Relaxed crystal structures

In (P63/mmc), relaxed in r2SCAN+rVV10:
{"group": "P6_3/mmc", "cell": {"a": 3.302, "c": 5.469}, "sites": [["In", "2c", "1/3", "2/3", 0.25]]}

In (P4132), relaxed in r2SCAN+rVV10:
{"group": "P4_132", "cell": {"a": 8.078}, "sites": [["In", "8c", 0.0428, 0.0428, 0.0428], ["In", "12d", 0.125, 0.1862, 0.4362]]}

In (Cmce), relaxed in r2SCAN+rVV10:
{"group": "Cmce", "cell": {"a": 5.107, "b": 8.647, "c": 5.115}, "sites": [["In", "8f", 0, 0.1562, 0.0853]]}

In (Cmcm), relaxed in r2SCAN+rVV10:
{"group": "Cmcm", "cell": {"a": 3.102, "b": 9.035, "c": 3.748}, "sites": [["In", "4c", 0, 0.1337, 0.25]]}

In (I-43d), relaxed in r2SCAN+rVV10:
{"group": "I-43d", "cell": {"a": 6.765}, "sites": [["In", "12a", 0.375, 0, 0.25]]}

In (Fddd), relaxed in r2SCAN+rVV10:
{"group": "Fddd", "origin": 1, "cell": {"a": 3.196, "b": 5.816, "c": 11.072}, "sites": [["In", "8a", 0, 0, 0]]}

In (Cmcm), relaxed in r2SCAN+rVV10:
{"group": "Cmcm", "cell": {"a": 11.857, "b": 15.179, "c": 5.88}, "sites": [["In", "4c", 0, 0, 0.25], ["In", "4c", 0, 0.7861, 0.25], ["In", "8f", 0, 0.3938, 0.0033], ["In", "8g", 0.2778, 0.0519, 0.25], ["In", "8g", 0.125, 0.2061, 0.25], ["In", "8g", 0.2713, 0.3613, 0.25]]}

In (Cmcm), relaxed in r2SCAN+rVV10:
{"group": "Cmcm", "cell": {"a": 3.08, "b": 10.401, "c": 3.25}, "sites": [["In", "4c", 0, 0.1312, 0.25]]}
